Relaxed point defects in AgO2Ca2Cl (R-3m)

Each is one defect in a periodic cell, named by the atoms that it adds and removes. Nearby atoms may have rearranged, and its site needn't be the most stable one. Unless it was free, the lattice is the bulk crystal's, which may come from another functional.

Ag in place of one O atom (Ag9Ca16Cl8O15, charge +3), loosely relaxed in r2SCAN:
48
Lattice="-9.2535 3.2055 0 -1.8507 -9.6166 0 3.7014 -2.137 9.5254" pbc="T T T"
Ag -3.799 -6.513 0.007
Ag -9.106 -3.043 0.042
O -3.701 -6.523 2.027
O -7.077 -6.429 2.004
O -1.956 -3.401 1.995
O -5.529 -3.216 2.031
O -7.438 -0.054 1.951
O -3.84 -0.028 1.976
O -9.093 -3.076 2.079
Ag -1.899 -9.478 2.392
Ca -5.685 1.079 2.6
Ca -1.84 -5.51 2.692
Ca -8.643 -5.091 2.703
Ca -3.688 -2.164 2.659
Ca -5.361 -5.246 2.792
Ca -0.088 -2.684 2.775
Ca -7.232 -2.078 2.805
Ca -4.327 -8.342 3.024
Cl -0.219 -10.532 4.283
Cl -1.856 -7.637 4.539
Cl -1.768 -1.041 4.495
Cl 0.032 -4.416 4.829
Cl -3.593 -4.294 4.766
Cl -7.278 -4.238 4.845
Cl -5.476 -0.945 4.775
Cl -5.785 -7.386 4.963
Ca -1.856 -9.657 6.718
Ca -3.675 -6.398 6.85
Ca -1.809 -3.251 6.804
Ca 1.88 -3.298 6.792
Ca -5.464 -3.181 6.786
Ca 0.024 -6.457 6.859
Ca -7.341 -6.331 6.994
Ca -3.735 0.054 7.007
O 0.06 -2.154 7.44
O -3.618 -2.115 7.422
O -3.638 -8.56 7.454
O -0.05 -8.61 7.498
O -1.809 -5.372 7.479
O 1.892 -5.4 7.474
O -5.475 -5.285 7.545
O -5.631 1.108 7.63
Ag 0.808 -11.287 9.429
Ag -3.675 -2.247 9.447
Ag -3.362 -8.567 9.48
Ag 1.846 -5.5 9.495
Ag -1.837 -5.375 9.516
Ag -0.057 -2.117 9.478

Ag in place of one O atom (Ag9Ca16Cl8O15, charge -1), loosely relaxed in r2SCAN:
48
Lattice="-9.2535 3.2055 0 -1.8507 -9.6166 0 3.7014 -2.137 9.5254" pbc="T T T"
Ag -7.489 -6.357 0.043
Ag -3.619 -6.409 0.01
Ag -7.338 0.092 0.022
Ag -3.958 0.069 0.041
Ag -1.908 -3.507 0.056
Ag -9.227 -3.269 0.067
Ag -10.305 -5.898 0.152
Ag -1.396 -0.844 0.508
O -5.459 -3.167 2.033
O -3.666 -6.444 2.067
O -7.402 0.039 2.081
O -7.244 -6.345 2.155
O -1.843 -3.434 2.165
O -9.088 -3.109 2.175
O -3.894 0.103 2.153
Ca -3.606 -2.085 2.603
Ca -3.845 -8.531 2.687
Ca -9.041 -5.234 2.718
Ca -0.042 -2.29 2.724
Ca -1.791 -5.487 2.819
Ca -5.43 -5.279 2.752
Ca -7.257 -2.069 2.772
Ca -5.638 1.174 2.848
Cl -0.103 -10.616 4.709
Cl -1.841 -7.577 4.723
Cl -1.827 -1.045 4.685
Cl -5.512 -7.443 4.797
Cl -7.331 -4.25 4.808
Cl -3.662 -4.266 4.802
Cl 0.052 -4.271 4.828
Cl -5.528 -1.05 4.821
Ca -1.852 -9.619 6.842
Ca 0.005 -6.432 6.797
Ca -1.865 -3.202 6.794
Ca -7.37 -6.4 6.873
Ca -3.705 -6.4 6.854
Ca -5.522 -3.18 6.857
Ca -3.715 0.053 6.859
Ca 1.846 -3.221 7.012
O -5.557 1.101 7.416
O -3.662 -8.53 7.458
O 0 -8.549 7.482
O 1.836 -5.436 7.504
O -5.517 -5.294 7.493
O -1.832 -5.34 7.47
O -3.668 -2.098 7.494
O -0.077 -2.116 7.478
Ag -1.78 -5.314 9.514

Ag in place of one O atom (Ag9Ca16Cl8O15, charge -3), loosely relaxed in r2SCAN:
48
Lattice="-9.2535 3.2055 0 -1.8507 -9.6166 0 3.7014 -2.137 9.5254" pbc="T T T"
Ag -5.457 -3.215 0.033
Ag -7.723 -6.499 0.101
Ag -9.966 -4.188 0.114
Ag -1.442 -2.103 0.138
Ag -7.349 0.343 0.114
Ag -8.498 2.74 0.799
O -3.697 -6.398 2.088
O -5.391 -3.245 2.065
O -3.79 -0.009 2.103
O -1.815 -3.358 2.171
O -9.049 -3.203 2.158
O -7.184 -6.362 2.269
O -7.306 -0.152 2.262
Ca -3.725 -8.565 2.424
Ca -1.741 -5.477 2.617
Ca -3.575 -2.159 2.721
Ca -8.979 -5.251 2.838
Ca 0.041 -2.438 2.814
Ca -7.229 -2.224 2.789
Ca -5.556 1.096 2.802
Ca -5.399 -5.32 2.868
Cl -0.107 -10.635 4.685
Cl -1.857 -7.558 4.659
Cl -1.787 -1.022 4.658
Cl -5.445 -7.507 4.787
Cl -0.027 -4.39 4.836
Cl -5.466 -1.166 4.829
Cl -3.657 -4.298 4.854
Cl -7.29 -4.204 4.891
Ca -1.88 -9.605 6.81
Ca -7.395 -6.337 6.771
Ca 1.788 -3.254 6.757
Ca -1.928 -3.21 6.8
Ca -3.772 -6.404 6.914
Ca -0.011 -6.341 6.892
Ca -3.767 0.049 6.939
Ca -5.603 -3.19 7.146
O -5.656 1.129 7.081
O -0.063 -8.464 7.363
O -0.114 -2.143 7.366
O -3.681 -8.542 7.474
O -1.901 -5.326 7.524
O -3.684 -2.122 7.504
O -5.57 -5.349 7.59
O 1.781 -5.318 7.599
Ag 0.701 -11.125 9.073
Ag 0.045 -8.498 9.486
Ag -0.096 -2.237 9.497

Ag in place of one O atom (Ag9Ca16Cl8O15, charge +2, atomic moments summing to 0.6 μB), loosely relaxed in r2SCAN:
48
Lattice="-9.2535 3.2055 0 -1.8507 -9.6166 0 3.7014 -2.137 9.5254" pbc="T T T"
Ag -3.803 -6.45 0.095
Ag -1.933 -3.197 0.124
Ag -7.399 0.041 0.095
Ag -3.849 0.01 0.079
Ag -10.824 -6.458 0.248
Ca -8.072 -4.369 0.44
O -7.558 -6.287 1.887
O -9.288 -3.2 1.89
O -5.814 -3.297 1.953
O -3.829 -6.43 2.138
O -7.487 -0.029 2.142
O -3.85 0.012 2.125
O -1.961 -3.23 2.16
Ag -9.694 -5.561 2.593
Ca -3.877 -2.166 2.745
Ca -3.882 -8.53 2.8
Ca -5.698 -5.363 2.832
Ca -5.707 1.151 2.812
Ca -1.919 -5.425 2.851
Ca -0.071 -2.28 2.876
Ca -7.519 -2.155 2.901
Cl -1.852 -7.612 4.712
Cl -1.884 -1.08 4.719
Cl -5.635 -7.506 4.807
Cl -3.764 -4.29 4.817
Cl -0.054 -4.333 4.844
Cl -5.6 -1.112 4.846
Cl -7.35 -4.327 4.937
Cl 1.801 -1.151 4.867
Ca -3.658 -6.482 6.688
Ca -1.827 -9.661 6.821
Ca 0.054 -6.491 6.848
Ca -1.854 -3.235 6.849
Ca -3.725 -0.053 6.825
Ca -7.352 -6.492 6.947
Ca -5.507 -3.318 6.966
Ca 1.869 -3.241 6.969
O -1.818 -5.407 7.448
O -3.702 -8.58 7.479
O 0.024 -8.618 7.594
O 1.884 -5.414 7.625
O -3.69 -2.167 7.578
O -0.026 -2.166 7.572
O -5.524 1.01 7.676
O -5.388 -5.549 7.852
Ag -3.707 -9.324 9.463
Ag 2.574 -7.945 9.504
Ag -1.703 -5.316 9.472

Ag in place of one O atom (Ag9Ca16Cl8O15, charge -2, atomic moments summing to 0.6 μB), loosely relaxed in r2SCAN:
48
Lattice="-9.2535 3.2055 0 -1.8507 -9.6166 0 3.7014 -2.137 9.5254" pbc="T T T"
Ag -5.518 -3.209 0.024
Ag -7.46 -6.358 0.092
Ag -9.786 -4.259 0.071
Ag -7.343 0.079 0.105
Ag -1.47 -2.087 0.178
Ag -8.307 2.647 0.737
O -3.694 -6.441 2.048
O -9.066 -3.196 2.143
O -5.443 -3.243 2.058
O -3.801 -0.007 2.117
O -7.211 -6.375 2.212
O -1.834 -3.342 2.163
O -7.344 -0.078 2.181
Ca -3.735 -8.599 2.485
Ca -1.754 -5.469 2.603
Ca -3.616 -2.164 2.718
Ca -5.404 -5.328 2.828
Ca -8.998 -5.234 2.847
Ca -0.013 -2.402 2.847
Ca -7.263 -2.183 2.774
Ca -5.555 1.094 2.821
Cl -0.108 -10.631 4.683
Cl -1.869 -7.553 4.663
Cl -1.825 -1.02 4.684
Cl -5.458 -7.495 4.768
Cl -0.021 -4.375 4.829
Cl -3.681 -4.282 4.841
Cl -5.5 -1.137 4.817
Cl -7.3 -4.203 4.872
Ca -1.894 -9.601 6.818
Ca -7.403 -6.332 6.764
Ca -1.943 -3.198 6.811
Ca 1.775 -3.241 6.808
Ca -3.778 -6.386 6.891
Ca -0.015 -6.342 6.908
Ca -3.775 0.069 6.909
Ca -5.62 -3.182 7.125
O -5.654 1.142 7.118
O -0.061 -8.485 7.408
O -0.133 -2.129 7.377
O -3.701 -8.526 7.504
O -1.912 -5.319 7.513
O -5.58 -5.341 7.588
O 1.778 -5.321 7.608
O -3.706 -2.083 7.559
Ag 0.804 -11.162 9.164
Ag -0.028 -8.545 9.488
Ag -0.048 -2.218 9.506

Ag in place of one O atom (Ag9Ca16Cl8O15, charge -4, atomic moments summing to 0.5 μB), loosely relaxed in r2SCAN:
48
Lattice="-9.2535 3.2055 0 -1.8507 -9.6166 0 3.7014 -2.137 9.5254" pbc="T T T"
Ag -5.446 -3.2 0.029
Ag -7.792 -6.629 0.095
Ag -9.985 -4.191 0.109
Ag -7.264 0.502 0.113
Ag -1.475 -2.084 0.16
Ag -8.546 2.773 0.913
O -3.681 -6.403 2.084
O -9.048 -3.205 2.14
O -5.379 -3.236 2.059
O -3.782 -0.001 2.129
O -1.824 -3.351 2.166
O -7.189 -6.309 2.324
O -7.344 -0.166 2.333
Ca -3.687 -8.586 2.413
Ca -1.733 -5.473 2.609
Ca -3.578 -2.139 2.736
Ca -5.584 1.123 2.728
Ca 0.031 -2.419 2.849
Ca -7.23 -2.228 2.796
Ca -5.384 -5.321 2.862
Ca -9.005 -5.25 2.864
Cl -0.087 -10.639 4.72
Cl -1.836 -7.522 4.681
Cl -1.798 -1.039 4.687
Cl -5.435 -7.507 4.771
Cl -0.034 -4.398 4.834
Cl -3.638 -4.314 4.823
Cl -5.465 -1.19 4.828
Cl -7.288 -4.203 4.898
Ca -1.865 -9.608 6.823
Ca -7.386 -6.37 6.757
Ca 1.795 -3.266 6.753
Ca -1.934 -3.213 6.783
Ca -3.767 -6.4 6.878
Ca -0.024 -6.343 6.882
Ca -3.734 0.018 6.997
Ca -5.624 -3.199 7.141
O -5.633 1.097 7.056
O -0.038 -8.458 7.345
O -0.113 -2.16 7.338
O -3.645 -8.506 7.406
O -3.714 -2.19 7.449
O -1.903 -5.324 7.524
O -5.572 -5.362 7.572
O 1.76 -5.325 7.601
Ag 0.696 -11.149 9.043
Ag 0.067 -8.525 9.477
Ag -0.131 -2.166 9.498

Ag in place of one Cl atom (Ag9Ca16Cl7O16, charge +2), loosely relaxed in r2SCAN:
48
Lattice="-9.2535 3.2055 0 -1.8507 -9.6166 0 3.7014 -2.137 9.5254" pbc="T T T"
Ag -9.349 -3.235 0.041
Ag -5.486 -3.144 0.034
Ag -7.333 -6.368 0.057
Ag -7.483 -0.214 0.072
Ag -3.774 0.039 0.062
Ca -3.48 -8.349 1.874
O -3.717 -6.155 1.869
O -1.689 -9.649 1.978
O -1.863 -3.125 2.026
O -7.319 -6.364 2.107
O -9.334 -3.225 2.096
O -5.544 -3.048 2.074
O -7.499 -0.055 2.088
O -3.614 0.187 2.162
Ca -5.687 1.083 2.518
Ca -5.522 -5.178 2.678
Ca -1.872 -5.239 2.722
Ca -3.668 -2.053 2.732
Ca -9.198 -5.34 2.772
Ca -7.471 -2.157 2.759
Ca -0.028 -2.11 2.762
Ag -5.011 -8.728 4.378
Cl -2.65 -7.58 4.587
Cl -9.192 -7.445 4.762
Cl -7.381 -4.29 4.775
Cl -3.762 -4.297 4.782
Cl 0.011 -4.3 4.781
Cl -5.304 -0.74 4.807
Cl -1.805 -1.28 4.869
Ca -1.926 -9.621 6.777
Ca 0.054 -6.317 6.764
Ca -5.569 -3.267 6.806
Ca 1.862 -3.158 6.822
Ca -7.526 -6.36 6.906
Ca -1.825 -3.266 6.85
Ca -3.689 -6.385 7.02
Ca -3.71 -0.193 7.22
O -0.134 -8.445 7.346
O -3.755 -8.565 7.534
O -5.626 -5.391 7.505
O -1.797 -5.376 7.52
O 1.905 -5.293 7.459
O -5.509 1.101 7.457
O -3.71 -2.353 7.576
O -0.005 -2.124 7.554
Ag -0.148 -8.2 9.365
Ag -7.191 -8.598 9.476
Ag 1.877 -5.286 9.508

Ag in place of one Cl atom (Ag9Ca16Cl7O16, charge +1, atomic moments summing to 0.5 μB), loosely relaxed in r2SCAN:
48
Lattice="-9.2535 3.2055 0 -1.8507 -9.6166 0 3.7014 -2.137 9.5254" pbc="T T T"
Ag -7.385 -6.351 0.002
Ag -9.274 -3.217 0.013
Ag -5.52 -3.163 0.013
Ag -1.886 -3.183 0.004
Ag -7.477 -0.165 0.019
Ag -3.768 0.064 0.033
O -1.678 -9.68 1.995
O -7.358 -6.365 2.047
O -3.685 -6.312 1.975
O -7.48 -0.058 2.046
O -9.268 -3.194 2.062
O -5.539 -3.133 2.056
O -1.879 -3.138 2.053
O -3.681 0.134 2.115
Ca -3.514 -8.499 2.232
Ca -5.677 1.093 2.561
Ca -5.522 -5.268 2.681
Ca -1.846 -5.281 2.716
Ca -3.708 -2.061 2.738
Ca -9.199 -5.314 2.764
Ca -7.417 -2.155 2.764
Ca -0.014 -2.145 2.75
Ag -5.27 -8.189 4.575
Cl -1.979 -7.486 4.699
Cl -9.226 -7.477 4.761
Cl -7.379 -4.3 4.77
Cl -3.729 -4.281 4.768
Cl -0.014 -4.251 4.775
Cl -5.511 -0.98 4.791
Cl -1.919 -0.952 4.777
Ca -1.878 -9.597 6.789
Ca -7.448 -6.411 6.841
Ca -0.008 -6.383 6.76
Ca -5.602 -3.248 6.806
Ca -1.844 -3.232 6.8
Ca 1.821 -3.194 6.835
Ca -3.69 -6.378 6.887
Ca -3.72 -0.14 7.089
O -0.039 -8.511 7.427
O -3.738 -8.541 7.478
O -5.59 -5.378 7.486
O -1.83 -5.34 7.498
O 1.831 -5.335 7.481
O -3.727 -2.292 7.515
O -0.037 -2.107 7.511
O -5.552 1.061 7.464
Ag -0.033 -8.389 9.457
Ag -5.408 1.02 9.491

Ag in place of one Ca atom (Ag9Ca15Cl8O16, charge -1), relaxed in r2SCAN:
48
Lattice="-9.2535 3.2055 0 -1.8507 -9.6166 0 3.7014 -2.137 9.5254" pbc="T T T"
Ag -3.612 -6.36 0.018
Ag -7.495 -6.349 0.026
Ag -3.703 -0.086 0.032
O -1.836 -9.612 2.028
O -9.231 -3.217 2.009
O -5.533 -3.202 2.018
O -1.827 -3.204 2.012
O -7.401 -0.001 2.025
O -7.403 -6.398 2.067
O -3.69 -6.412 2.059
O -3.689 0.01 2.073
Ca -3.678 -8.552 2.74
Ca -9.259 -5.341 2.749
Ca -5.543 -5.336 2.693
Ca -1.827 -5.349 2.69
Ca -7.39 -2.141 2.677
Ca -3.676 -2.136 2.704
Ca 0.01 -2.122 2.722
Ca -5.557 1.076 2.709
Cl -5.545 -7.48 4.733
Cl -1.84 -7.443 4.72
Cl -7.398 -4.262 4.733
Cl -3.712 -4.265 4.726
Cl 0.003 -4.264 4.718
Cl -5.562 -1.085 4.729
Cl -1.861 -1.085 4.718
Cl -7.38 2.125 4.721
Ca -7.424 -6.438 6.77
Ca -3.687 -6.42 6.756
Ca -0.037 -6.403 6.771
Ca -5.583 -3.214 6.791
Ca -1.863 -3.162 6.761
Ca 1.841 -3.173 6.764
Ca -3.681 -0.018 6.759
O -5.556 -5.356 7.428
O -1.874 -5.304 7.445
O 1.83 -5.325 7.431
O -3.849 -8.465 7.523
O 0.14 -8.456 7.515
O -0.012 -2.286 7.529
O -3.737 -2.147 7.461
O -5.54 1.044 7.456
Ag -1.85 -9.604 7.593
Ag -5.542 -5.373 9.48
Ag -1.849 -5.312 9.493
Ag 1.844 -5.329 9.484
Ag -3.719 -2.139 9.506
Ag -5.526 1.057 9.504

Ag in place of one Ca atom (Ag9Ca15Cl8O16, charge -2, atomic moments summing to 0.6 μB), relaxed in r2SCAN:
48
Lattice="-9.2535 3.2055 0 -1.8507 -9.6166 0 3.7014 -2.137 9.5254" pbc="T T T"
Ag -7.548 -6.307 0.036
Ag -3.555 -6.327 0.043
Ag -3.706 -0.129 0.047
O -1.846 -9.618 2.028
O -9.222 -3.215 1.997
O -5.536 -3.204 2.007
O -1.816 -3.203 2.007
O -7.417 -0.005 2.016
O -7.463 -6.378 2.119
O -3.642 -6.403 2.128
O -3.7 -0.032 2.124
Ca -5.549 -5.362 2.612
Ca -3.696 -8.554 2.711
Ca -1.804 -5.343 2.698
Ca -3.674 -2.156 2.707
Ca -7.386 -2.145 2.664
Ca 0.008 -2.118 2.726
Ca -5.56 1.084 2.661
Ca -9.287 -5.329 2.767
Cl -5.556 -7.474 4.696
Cl -1.83 -7.451 4.723
Cl -7.377 -4.251 4.707
Cl -3.724 -4.263 4.707
Cl 0.012 -4.27 4.696
Cl -5.577 -1.091 4.711
Cl -1.858 -1.093 4.715
Cl -7.38 2.114 4.716
Ca -3.68 -6.43 6.723
Ca -3.697 -0.024 6.734
Ca -7.389 -6.442 6.756
Ca -0.025 -6.389 6.769
Ca -5.593 -3.218 6.774
Ca -1.877 -3.165 6.752
Ca 1.837 -3.162 6.757
O -5.528 -5.345 7.411
O -1.881 -5.305 7.422
O 1.847 -5.311 7.423
O -3.759 -2.153 7.447
O -5.543 1.04 7.448
O -3.952 -8.422 7.496
O 0.282 -8.392 7.505
O -0.025 -2.379 7.515
Ag -1.843 -9.58 7.968
Ag -5.525 -5.379 9.464
Ag -1.851 -5.333 9.472
Ag 1.85 -5.321 9.476
Ag -3.738 -2.143 9.492
Ag -5.529 1.061 9.498

Ca in place of one O atom (Ag8Ca17Cl8O15, charge +4), loosely relaxed in r2SCAN:
48
Lattice="-9.2535 3.2055 0 -1.8507 -9.6166 0 3.7014 -2.137 9.5254" pbc="T T T"
Ag -7.421 -6.793 0.023
Ag -5.223 -3.333 0.031
Ag -3.867 -6.403 0.135
Ag -1.211 -5.768 0.06
Ag -7.411 -0.068 0.114
Ag -3.85 -0.078 0.096
Ag -2.021 -3.177 0.167
Ca -7.984 -3.969 0.401
O -7.567 -6.276 2.034
O -5.872 -3.299 1.994
Cl -1.98 -9.697 2.098
O -9.268 -3.287 2.08
O -3.85 -6.367 2.163
O -2.043 -3.28 2.216
O -7.474 -0.127 2.153
O -3.897 -0.041 2.151
Ca -3.967 -2.217 2.689
Ca -5.733 1.096 2.79
Ca -4.109 -8.4 2.854
Ca -1.974 -5.44 2.937
Ca -5.666 -5.338 2.879
Ca -0.087 -2.546 2.898
Ca -7.469 -2.145 3.048
Ca -9.178 -5.272 3.203
Cl -2.01 -7.664 4.845
Cl 1.647 -1.171 4.837
Cl -5.724 -7.515 4.873
Cl -0.148 -4.416 4.929
Cl -3.77 -4.285 4.9
Cl -5.529 -1.164 4.857
Cl -7.352 -4.326 5.009
Ca -3.739 -6.565 6.764
Ca 1.739 -3.337 6.834
Ca 0.004 -6.537 6.94
Ca -3.795 -0.112 6.911
Ca -1.806 -9.726 7.016
Ca -7.353 -6.48 7.001
Ca -5.535 -3.325 7.048
Ca -1.918 -3.404 7.051
O -5.662 0.971 7.361
O -3.745 -8.71 7.508
O 0.034 -8.651 7.649
O -1.9 -5.572 7.56
O -0.087 -2.259 7.577
O -3.709 -2.215 7.603
O 1.829 -5.438 7.669
O -5.427 -5.527 7.98
Ag 3.483 -2.351 9.343

Ca in place of one Cl atom (Ag8Ca17Cl7O16, charge +3), loosely relaxed in r2SCAN:
48
Lattice="-9.2535 3.2055 0 -1.8507 -9.6166 0 3.7014 -2.137 9.5254" pbc="T T T"
Ag -9.307 -3.239 0.031
Ag -5.431 -3.086 0.051
Ag -7.504 -0.415 0.091
Ag -3.702 0.075 0.273
Ca -3.385 -8.277 1.817
O -7.389 -6.331 1.754
O -3.733 -6.128 1.93
O -1.676 -9.669 1.982
O -1.883 -3.091 2.015
O -9.315 -3.198 2.077
O -5.529 -2.962 2.08
O -7.471 -0.075 2.088
Ca -5.698 1.151 2.411
Ca -5.603 -5.133 2.497
O -3.491 0.37 2.478
Ca -9.192 -5.325 2.719
Ca -1.863 -5.207 2.719
Ca -0.009 -2.135 2.734
Ca -7.463 -2.149 2.826
Ca -3.653 -2.026 2.782
Cl -2.276 -7.6 4.549
Ca -4.797 -8.714 4.692
Cl -7.369 -4.403 4.725
Cl -9.124 -7.48 4.752
Cl -3.789 -4.406 4.769
Cl 0.011 -4.284 4.808
Cl -1.749 -1.388 4.887
Cl -5.24 -0.798 4.9
Ca 0.046 -6.387 6.702
Ca -5.623 -3.349 6.749
Ca -1.955 -9.629 6.81
Ca -1.773 -3.298 6.927
Ca 1.791 -3.191 6.874
O -4.047 -8.561 7.021
Ca -7.558 -6.417 7.005
Ca -3.664 -6.274 6.993
O -0.173 -8.48 7.406
O 1.883 -5.342 7.44
Ca -3.885 -0.405 7.401
O -5.644 -5.443 7.501
O -5.571 1.026 7.484
O -1.734 -5.407 7.552
O -3.737 -2.574 7.59
O -0.026 -2.082 7.747
Ag -3.876 -8.431 9.215
Ag -0.157 -8.145 9.41
Ag 1.828 -5.312 9.493
Ag -5.375 0.977 9.494

Ca in place of one Cl atom (Ag8Ca17Cl7O16, charge +2, atomic moments summing to 0.2 μB), loosely relaxed in r2SCAN:
48
Lattice="-9.2535 3.2055 0 -1.8507 -9.6166 0 3.7014 -2.137 9.5254" pbc="T T T"
Ag -5.51 -3.215 0.035
Ag -9.34 -3.216 0.054
Ag -7.469 -0.284 0.102
Ag -3.753 0.024 0.211
Ca -3.393 -8.285 1.704
O -7.398 -6.316 1.888
O -3.722 -6.131 1.898
O -1.69 -9.666 1.983
O -1.865 -3.111 2.03
O -9.33 -3.194 2.102
O -5.543 -3.079 2.075
O -7.442 -0.046 2.111
O -3.502 0.296 2.351
Ca -5.681 1.185 2.536
Ca -5.586 -5.235 2.694
Ca -3.681 -2.082 2.737
Ca -9.215 -5.317 2.765
Ca -1.872 -5.223 2.751
Ca -7.452 -2.159 2.777
Ca -0.01 -2.125 2.755
Ca -4.837 -8.688 4.475
Cl -2.256 -7.596 4.548
Cl -7.42 -4.27 4.748
Cl -3.74 -4.284 4.785
Cl 0.011 -4.285 4.801
Cl 1.847 -1.068 4.766
Cl -5.301 -0.833 4.847
Cl -1.775 -1.352 4.911
Ca 0.022 -6.395 6.72
Ca -1.906 -9.646 6.839
Ca -7.454 -6.44 6.792
Ca -5.622 -3.299 6.798
Ca -3.744 -6.336 6.899
Ca -1.821 -3.318 6.926
Ca 1.794 -3.186 6.858
O -3.878 -8.573 7.252
Ca -3.81 -0.297 7.325
O -0.072 -8.516 7.371
O -1.818 -5.452 7.519
O -5.645 -5.393 7.533
O 1.847 -5.329 7.462
O -5.572 1.038 7.484
O -3.74 -2.456 7.605
O -0.042 -2.134 7.694
Ag -3.764 -8.441 9.361
Ag -0.095 -8.139 9.374
Ag 1.832 -5.315 9.511
Ag -5.357 0.945 9.487

Ca in place of one Ag atom (Ag7Ca17Cl8O16, charge +1), relaxed in r2SCAN:
48
Lattice="-9.2535 3.2055 0 -1.8507 -9.6166 0 3.7014 -2.137 9.5254" pbc="T T T"
Ag -7.476 -6.413 0.009
Ag -9.266 -3.167 0.002
Ag -1.845 -3.244 0
Ag -3.691 -0.018 0.003
O -1.817 -9.584 2.05
O -3.666 -6.472 2.023
O -7.442 -6.406 2.044
O -9.273 -3.275 2.034
O -5.553 -3.225 2.035
O -1.838 -3.23 2.04
O -7.415 -0.01 2.02
O -3.676 -0.014 2.042
Ca -5.536 -5.366 2.665
Ca -1.846 -5.355 2.734
Ca -7.412 -2.154 2.68
Ca -3.697 -2.161 2.7
Ca -0.003 -2.134 2.71
Ca -5.552 1.045 2.674
Ca -3.702 -8.583 2.807
Ca -9.23 -5.353 2.915
Cl -5.555 -7.473 4.72
Cl -5.574 -1.098 4.727
Cl -1.865 -7.485 4.824
Cl -3.719 -4.298 4.759
Cl -0.002 -4.297 4.762
Cl -7.382 -4.237 4.757
Cl -1.842 -1.102 4.774
Cl 1.813 -1.117 4.757
Ca -7.44 -6.402 6.603
Ca -3.737 -0.031 6.699
Ca -3.734 -6.414 6.83
Ca -0.01 -6.412 6.849
Ca -5.564 -3.224 6.815
Ca -1.862 -3.22 6.819
Ca 1.86 -3.212 6.799
Ca -1.885 -9.628 6.862
O -3.782 -8.564 7.501
O 0.014 -8.586 7.482
O -5.632 -5.388 7.494
O -1.879 -5.356 7.487
O 1.852 -5.348 7.486
O 0.001 -2.156 7.489
O -3.724 -2.137 7.469
O -5.541 1.106 7.462
Ag 0.057 -8.59 9.516
Ca -7.064 -7.971 9.516
Ag -1.862 -5.343 9.524
Ag -3.718 -2.145 9.508
